Relaxed structures: Fm-3m HfC(100) on F-43m BAs(110)

3 cells of HfC(100) on 2 of BAs(110), with [011] along [1-10]; the film is strained by +3.2% and −2.7% in the plane and +0.0% along its normal. The learned potential PET-MAD placed the film on the substrate, for up to three pairs of terminations. DFT then relaxed up to 6 Å on each side of the interface, with the rest of the substrate held and the rest of the film rigid, and the same atoms of each slab alone.

The interface (28 As, 28 B, 15 C and 15 Hf atoms), relaxed in r2SCAN+rVV10:
86
Lattice="3.3803 0 0 0 9.5609 0 0 0 48" pbc="T T F"
As 3.377 1.116 6.972
As 3.377 5.897 6.972
B 1.687 2.119 7.499
B 1.687 6.899 7.499
As 1.69 3.611 8.814
B 3.379 4.776 8.798
As 1.69 8.392 8.814
B 3.379 9.556 8.798
As 0.003 1.188 10.5
B 1.693 2.383 10.517
As 0.003 5.969 10.5
B 1.693 7.164 10.517
B 0 0 12.192
As 1.69 3.585 12.192
B 0 4.78 12.192
As 1.69 8.366 12.192
As 0 1.195 13.882
B 1.69 2.39 13.882
As 0 5.976 13.882
B 1.69 7.171 13.882
B 0 0 15.572
As 1.69 3.585 15.572
B 0 4.78 15.572
As 1.69 8.366 15.572
As 0 1.195 17.262
B 1.69 2.39 17.262
As 0 5.976 17.262
B 1.69 7.171 17.262
B 0 0 18.953
As 1.69 3.585 18.953
B 0 4.78 18.953
As 1.69 8.366 18.953
As 0 1.195 20.643
B 1.69 2.39 20.643
As 0 5.976 20.643
B 1.69 7.171 20.643
B 0 0 22.333
As 1.69 3.585 22.333
B 0 4.78 22.333
As 1.69 8.366 22.333
As 0 1.195 24.023
B 1.69 2.39 24.023
As 0 5.976 24.023
B 1.69 7.171 24.023
As 1.69 3.615 25.702
B 0 4.802 25.724
As 1.69 8.336 25.723
B 0 9.536 25.695
As 3.38 1.25 27.361
B 1.689 2.417 27.388
B 1.688 7.062 27.377
As 3.378 5.886 27.477
B 3.379 9.349 28.706
As 1.689 8.313 29.075
As 1.69 3.426 29.218
B 0 3.176 30.354
C 0 0.06 31.827
C 0 6.418 31.841
Hf 1.691 7.999 31.843
Hf 1.69 1.583 31.851
C 0 3.248 31.861
Hf 1.691 4.893 31.872
Hf 0.001 0.038 34.139
C 1.691 1.644 34.092
Hf 0.001 3.234 34.124
C 1.691 4.825 34.103
Hf 0.001 6.431 34.148
C 1.691 8.019 34.129
C 0.001 0.048 36.44
Hf 1.691 1.642 36.44
C 0.001 3.235 36.44
Hf 1.691 4.829 36.44
C 0.001 6.422 36.44
Hf 1.691 8.016 36.44
Hf 0.001 0.05 38.714
Hf 0.001 3.237 38.714
Hf 0.001 6.424 38.714
C 1.689 1.64 38.767
C 1.689 4.827 38.767
C 1.689 8.014 38.767
C 0 0.047 41.046
Hf 1.691 1.642 40.968
C 0 3.234 41.046
Hf 1.691 4.829 40.968
C 0 6.421 41.046
Hf 1.691 8.016 40.968

The strained slab of Fm-3m HfC(100) alone (15 C and 15 Hf atoms), relaxed in r2SCAN+rVV10:
30
Lattice="3.3803 0 0 0 9.5609 0 0 0 22.4" pbc="T T F"
C 0.002 0.035 6.585
C 0.002 3.222 6.585
C 0.002 6.409 6.585
Hf 1.693 1.629 6.654
Hf 1.693 4.816 6.654
Hf 1.694 8.003 6.654
Hf 0.003 0.035 8.899
C 1.693 1.629 8.878
Hf 0.003 3.222 8.899
C 1.693 4.816 8.878
Hf 0.003 6.409 8.899
C 1.693 8.003 8.878
C 0.003 0.035 11.201
Hf 1.693 1.629 11.201
C 0.003 3.222 11.201
Hf 1.693 4.816 11.201
C 0.003 6.409 11.201
Hf 1.693 8.003 11.201
Hf 0.004 0.037 13.474
C 1.691 1.627 13.528
Hf 0.004 3.224 13.474
C 1.691 4.814 13.528
Hf 0.004 6.411 13.474
C 1.691 8.001 13.528
Hf 1.693 1.629 15.729
Hf 1.693 4.816 15.729
Hf 1.693 8.003 15.729
C 0.002 0.034 15.807
C 0.002 3.221 15.807
C 0.002 6.408 15.807
